Relaxed surfaces of Cd3Hf3Os4Zr3 (I4mm)

Miller indices refer to the conventional cell with roughly a = 3.2 Å, c = 46.2 Å. A slab's termination, or an adsorbate's site, needn't be the most stable one. Unless it was free, the lattice is the bulk crystal's, which may come from another functional.

A (001) slab (Cd3Hf3Os4Zr3), relaxed in RPBE with the first 7 atoms held:
13
Lattice="3.2445 0 0 0 3.2445 0 0 0 37.2378" pbc="T T F"
Cd 0 0 6.331
Zr 1.622 1.622 8.546
Os 0 0 10.216
Hf 1.622 1.622 11.885
Os 0 0 13.558
Zr 1.622 1.622 15.209
Cd 0 0 17.396
Hf 1.622 1.622 19.545
Os 0 0 21.148
Hf 1.622 1.622 22.852
Os 0 0 24.499
Zr 1.622 1.622 26.183
Cd 0 0 28.391

A (001) slab with H added as an adsorbate (Cd12HHf12Os16Zr12), relaxed in RPBE with the first 28 atoms held:
53
Lattice="6.489 0 0 0 6.489 0 0 0 37.2378" pbc="T T F"
Cd 0 0 6.336
Cd 3.244 0 6.336
Cd 0 3.244 6.336
Cd 3.244 3.244 6.336
Zr 1.622 1.622 8.545
Zr 4.867 1.622 8.545
Zr 1.622 4.867 8.545
Zr 4.867 4.867 8.545
Os 0 0 10.229
Os 3.244 0 10.229
Os 0 3.244 10.229
Os 3.244 3.244 10.229
Hf 1.622 1.622 11.877
Hf 4.867 1.622 11.877
Hf 1.622 4.867 11.877
Hf 4.867 4.867 11.877
Os 0 0 13.586
Os 3.244 0 13.586
Os 0 3.244 13.586
Os 3.244 3.244 13.586
Hf 1.622 1.622 15.187
Hf 4.867 1.622 15.187
Hf 1.622 4.867 15.187
Hf 4.867 4.867 15.187
Cd 0 0 17.342
Cd 3.244 0 17.342
Cd 0 3.244 17.342
Cd 3.244 3.244 17.342
Zr 1.622 1.622 19.531
Zr 4.867 1.622 19.531
Zr 1.621 4.867 19.525
Zr 4.868 4.867 19.525
Os 0 0.002 21.18
Os 3.244 0.003 21.182
Os 0 3.243 21.18
Os 3.244 3.242 21.182
Hf 1.626 4.867 22.838
Hf 4.863 4.867 22.838
Hf 1.626 1.622 22.861
Hf 4.863 1.622 22.861
Os 0 0.007 24.504
Os 3.244 0.001 24.534
Os 0 3.238 24.504
Os 3.244 3.243 24.534
Zr 1.613 4.867 26.129
Zr 4.876 4.867 26.129
Zr 1.569 1.622 26.245
Zr 4.92 1.622 26.245
Cd 3.244 0 28.377
Cd 3.244 3.245 28.377
Cd 0 3.305 28.597
Cd 0 6.429 28.597
H 0 4.867 29.827

A (001) slab with H added as an adsorbate (Cd12HHf12Os16Zr12), relaxed in RPBE with the first 28 atoms held:
53
Lattice="6.489 0 0 0 6.489 0 0 0 37.2378" pbc="T T F"
Cd 0 0 6.331
Cd 3.244 0 6.331
Cd 0 3.244 6.331
Cd 3.244 3.244 6.331
Zr 1.622 1.622 8.546
Zr 4.867 1.622 8.546
Zr 1.622 4.867 8.546
Zr 4.867 4.867 8.546
Os 0 0 10.216
Os 3.244 0 10.216
Os 0 3.244 10.216
Os 3.244 3.244 10.216
Hf 1.622 1.622 11.885
Hf 4.867 1.622 11.885
Hf 1.622 4.867 11.885
Hf 4.867 4.867 11.885
Os 0 0 13.558
Os 3.244 0 13.558
Os 0 3.244 13.558
Os 3.244 3.244 13.558
Zr 1.622 1.622 15.209
Zr 4.867 1.622 15.209
Zr 1.622 4.867 15.209
Zr 4.867 4.867 15.209
Cd 0 0 17.396
Cd 3.244 0 17.396
Cd 0 3.244 17.396
Cd 3.244 3.244 17.396
Hf 1.622 1.62 19.559
Hf 4.867 1.621 19.564
Hf 1.622 4.869 19.559
Hf 4.867 4.868 19.564
Os 3.246 0 21.162
Os 6.488 0 21.162
Os 3.247 3.244 21.164
Os 6.487 3.244 21.164
Hf 1.622 1.627 22.861
Hf 4.867 1.626 22.882
Hf 1.622 4.862 22.861
Hf 4.867 4.863 22.882
Os 3.251 0 24.506
Os 6.482 0 24.506
Os 3.245 3.244 24.536
Os 6.488 3.244 24.536
Zr 1.622 1.613 26.15
Zr 1.622 4.876 26.15
Zr 4.867 1.57 26.262
Zr 4.867 4.919 26.262
Cd 0.004 3.244 28.404
Cd 3.241 3.244 28.404
Cd 0.065 0 28.621
Cd 3.179 0 28.621
H 1.622 0 29.863

A (001) slab with H added as an adsorbate (Cd12HHf12Os16Zr12), relaxed in RPBE with the first 28 atoms held:
53
Lattice="6.489 0 0 0 6.489 0 0 0 37.2378" pbc="T T F"
Cd 0 0 6.331
Cd 3.244 0 6.331
Cd 0 3.244 6.331
Cd 3.244 3.244 6.331
Zr 1.622 1.622 8.546
Zr 4.867 1.622 8.546
Zr 1.622 4.867 8.546
Zr 4.867 4.867 8.546
Os 0 0 10.216
Os 3.244 0 10.216
Os 0 3.244 10.216
Os 3.244 3.244 10.216
Hf 1.622 1.622 11.885
Hf 4.867 1.622 11.885
Hf 1.622 4.867 11.885
Hf 4.867 4.867 11.885
Os 0 0 13.558
Os 3.244 0 13.558
Os 0 3.244 13.558
Os 3.244 3.244 13.558
Zr 1.622 1.622 15.209
Zr 4.867 1.622 15.209
Zr 1.622 4.867 15.209
Zr 4.867 4.867 15.209
Cd 0 0 17.396
Cd 3.244 0 17.396
Cd 0 3.244 17.396
Cd 3.244 3.244 17.396
Hf 1.623 1.622 19.561
Hf 4.868 1.622 19.558
Hf 1.628 4.867 19.558
Hf 4.872 4.867 19.559
Os 0.007 0.001 21.161
Os 3.25 0 21.161
Os 0.007 3.243 21.161
Os 3.25 3.244 21.161
Hf 1.624 1.622 22.879
Hf 4.868 1.622 22.867
Hf 1.634 4.867 22.865
Hf 4.881 4.867 22.865
Os 0.006 0.002 24.514
Os 3.249 0.003 24.511
Os 0.006 3.242 24.514
Os 3.249 3.242 24.511
Zr 4.802 1.622 26.173
Zr 1.664 4.867 26.167
Zr 4.91 4.867 26.183
Zr 1.579 1.622 26.284
H 0.927 1.622 28.357
Cd 3.306 3.261 28.381
Cd 6.434 3.381 28.379
Cd 6.434 6.352 28.379
Cd 3.306 6.472 28.381

A (001) slab with H added as an adsorbate (Cd12HHf12Os16Zr12), relaxed in RPBE with the first 28 atoms held:
53
Lattice="6.489 0 0 0 6.489 0 0 0 37.2378" pbc="T T F"
Cd 0 0 6.331
Cd 3.244 0 6.331
Cd 0 3.244 6.331
Cd 3.244 3.244 6.331
Zr 1.622 1.622 8.546
Zr 4.867 1.622 8.546
Zr 1.622 4.867 8.546
Zr 4.867 4.867 8.546
Os 0 0 10.216
Os 3.244 0 10.216
Os 0 3.244 10.216
Os 3.244 3.244 10.216
Hf 1.622 1.622 11.885
Hf 4.867 1.622 11.885
Hf 1.622 4.867 11.885
Hf 4.867 4.867 11.885
Os 0 0 13.558
Os 3.244 0 13.558
Os 0 3.244 13.558
Os 3.244 3.244 13.558
Zr 1.622 1.622 15.209
Zr 4.867 1.622 15.209
Zr 1.622 4.867 15.209
Zr 4.867 4.867 15.209
Cd 0 0 17.396
Cd 3.244 0 17.396
Cd 0 3.244 17.396
Cd 3.244 3.244 17.396
Hf 1.622 1.622 19.567
Hf 4.867 1.622 19.563
Hf 1.622 4.867 19.563
Hf 4.867 4.867 19.566
Os 0.001 0.001 21.164
Os 3.243 0.001 21.164
Os 0.001 3.243 21.164
Os 3.243 3.243 21.164
Hf 1.622 1.622 22.888
Hf 4.867 1.622 22.872
Hf 1.622 4.867 22.872
Hf 4.867 4.867 22.874
Os 0 0 24.516
Os 3.244 0 24.516
Os 0 3.244 24.516
Os 3.244 3.244 24.516
Zr 4.867 1.622 26.159
Zr 1.622 4.867 26.159
Zr 4.867 4.867 26.218
Zr 1.622 1.622 26.311
Cd 3.289 3.289 28.38
Cd 6.444 3.289 28.38
Cd 3.289 6.444 28.38
Cd 6.444 6.444 28.38
H 1.622 1.622 28.505
